Relaxed structures: Cmcm ScGe2(010) on P4/mmm MnIr(110)

1 cell of ScGe2(010) on 1 of MnIr(110), with [001] along [001]; the film is strained by −0.2% and −4.7% in the plane and +2.3% along its normal. The learned potential PET-MAD placed the film on the substrate, for up to three pairs of terminations. DFT then relaxed up to 6 Å on each side of the interface, with the rest of the substrate held and the rest of the film rigid, and the same atoms of each slab alone.

The interface (8 Ge, 6 Ir, 6 Mn and 4 Sc atoms), relaxed in r2SCAN+rVV10:
24
Lattice="3.5982 0 0 0 3.8584 0 0 0 38.4" pbc="T T F"
Ir 1.799 0 7.112
Mn 0 1.929 7.112
Mn 0 0 9.041
Ir 1.799 1.929 9.041
Ir 1.799 0 10.97
Mn 0 1.929 10.97
Mn 0.001 0 12.876
Ir 1.8 1.929 12.895
Ir 1.8 0 14.824
Mn 0.001 1.929 14.814
Mn 0.002 0.001 16.609
Ir 1.802 1.93 16.891
Ge 1.802 0.001 18.657
Ge 0.003 1.93 18.738
Sc 0.004 0.001 20.883
Ge 1.803 1.931 21.685
Ge 0.004 1.931 23.355
Sc 1.804 0.002 24.088
Ge 1.803 1.932 26.283
Ge 0.004 0.002 26.363
Sc 0.002 1.926 28.512
Ge 1.802 3.857 29.366
Ge 3.598 3.857 31.205
Sc 1.798 1.929 31.401

The strained slab of Cmcm ScGe2(010) alone (8 Ge and 4 Sc atoms), relaxed in r2SCAN+rVV10:
12
Lattice="3.5982 0 0 0 3.8584 0 0 0 25.92" pbc="T T F"
Ge 1.803 0.007 6.337
Ge 0.004 1.937 6.724
Sc 0.003 0.008 8.896
Ge 1.802 1.937 9.573
Ge 0.003 1.936 11.301
Sc 1.802 0.007 12.034
Ge 1.802 1.937 14.229
Ge 0.003 0.007 14.309
Sc 0.001 1.932 16.457
Ge 1.8 0.004 17.312
Ge 3.596 0.004 19.15
Sc 1.797 1.934 19.346

The interface (8 Ge, 6 Ir, 6 Mn and 4 Sc atoms), relaxed in r2SCAN+rVV10:
24
Lattice="3.5982 0 0 0 3.8584 0 0 0 38.4" pbc="T T F"
Ir 1.799 0 6.668
Mn 0 1.929 6.668
Mn 0 0 8.597
Ir 1.799 1.929 8.597
Ir 1.799 0 10.526
Mn 0 1.929 10.526
Mn 3.59 3.857 12.449
Ir 1.79 1.928 12.451
Mn 3.58 1.927 14.373
Ir 1.783 3.856 14.394
Ir 1.776 1.925 16.337
Mn 3.577 3.854 16.284
Ge 3.562 1.924 18.005
Sc 1.773 3.852 18.808
Ge 3.259 1.907 20.501
Sc 1.148 3.826 21.92
Ge 1.173 1.896 24.021
Ge 2.972 3.824 24.101
Sc 2.973 1.895 26.296
Ge 1.173 3.824 27.029
Ge 2.974 3.823 28.747
Sc 1.173 1.893 29.418
Ge 1.178 3.832 31.724
Ge 2.973 1.898 31.768

The strained slab of Cmcm ScGe2(010) alone (8 Ge and 4 Sc atoms), relaxed in r2SCAN+rVV10:
12
Lattice="3.5982 0 0 0 3.8584 0 0 0 25.92" pbc="T T F"
Sc 2.93 3.821 6.556
Ge 1.131 1.891 6.847
Ge 2.93 1.891 8.662
Sc 1.131 3.82 9.425
Ge 1.131 1.892 11.606
Ge 2.93 3.82 11.687
Sc 2.931 1.891 13.881
Ge 1.131 3.82 14.615
Ge 2.932 3.819 16.333
Sc 1.131 1.889 17.003
Ge 1.137 3.828 19.31
Ge 2.931 1.894 19.353
